CaCuAuSiSe4 (C2)

This crystal was derived from BaAu2SiSe4 (I222; itself a constructed crystal) by replacing Ba by Ca, then replacing 50% of the Au by Cu in an ordered pattern.

PBEsol: plane-wave DFT (our DFT code), gave the structure
HSE06: hybrid DFT (VASP), at the PBEsol geometry
PET-OMat-S+D3(BJ): machine-learned potential, relaxed for itself
SOGGA: plane-wave DFT (VASP), relaxed for itself

Computing times, on virtual CPUs of a shared AMD EPYC server
Method | k-points | One run
PBEsol (our DFT code) | 5×5×5 | 75 s on 1 CPU
SOGGA (VASP) | 5×5×5 | not given
HSE06 (VASP) | 3×3×3 | not given
PET-OMat-S+D3(BJ) | n/a | under 1 s on 1 CPU
One run is the wall time to compute the 8-atom cell from scratch, at fixed geometry with those k-points, plus any analysis of its bands, orbitals and charges, which differs between methods.

The cell's proportions changed by 28% as it relaxed. A machine-learned potential finds that this structure, once disturbed, distorts and gains at least 9 meV per atom. SOGGA is a GGA for solids, which keeps the gradient expansion to second order. SOGGA typically makes a semiconductor's gap 1.2 eV too narrow. A review of the runs doubts the band gap from HSE06 (VASP), as the k-points may have missed a band edge, or a crossing of bands.

The crystal is monoclinic (C2). Its primitive cell in fractional coordinates:
a, b, c = 6.314, 6.314, 6.052 Å; α, β, γ = 114.26°, 109.06°, 107.05°
Si 0.4973 0.4973 0
Se 0.8502 0.8915 0.3892
Se 0.5023 0.461 0.6108
Se 0.1284 0.5018 0.9881
Se 0.5138 0.1403 0.0119
Ca 0.0003 0.0003 0
Cu 0.6813 0.1813 0.5
Au 0.3264 0.8264 0.5

Ca has 8 Se at 3.05 to 3.45 Å; Si has 4 Se at 2.28 to 2.32 Å.

Method | Band gap (eV) | Formation energy (eV/atom) | Volume per atom (Å³) | Bulk modulus (GPa)
PBEsol | 0.28 | −0.627 | 22.57 | n/a
HSE06 | 0.93 | n/a | n/a | n/a
PET-OMat-S+D3(BJ) | n/a | −0.629 | 22.23 | 42
SOGGA | 0.20 | −0.603 | 22.01 | n/a

r2SCAN in our DFT code has no result, as it relaxes the crystal to another structure.

At 0 K, PBEsol finds a vibration that is very soft or unstable.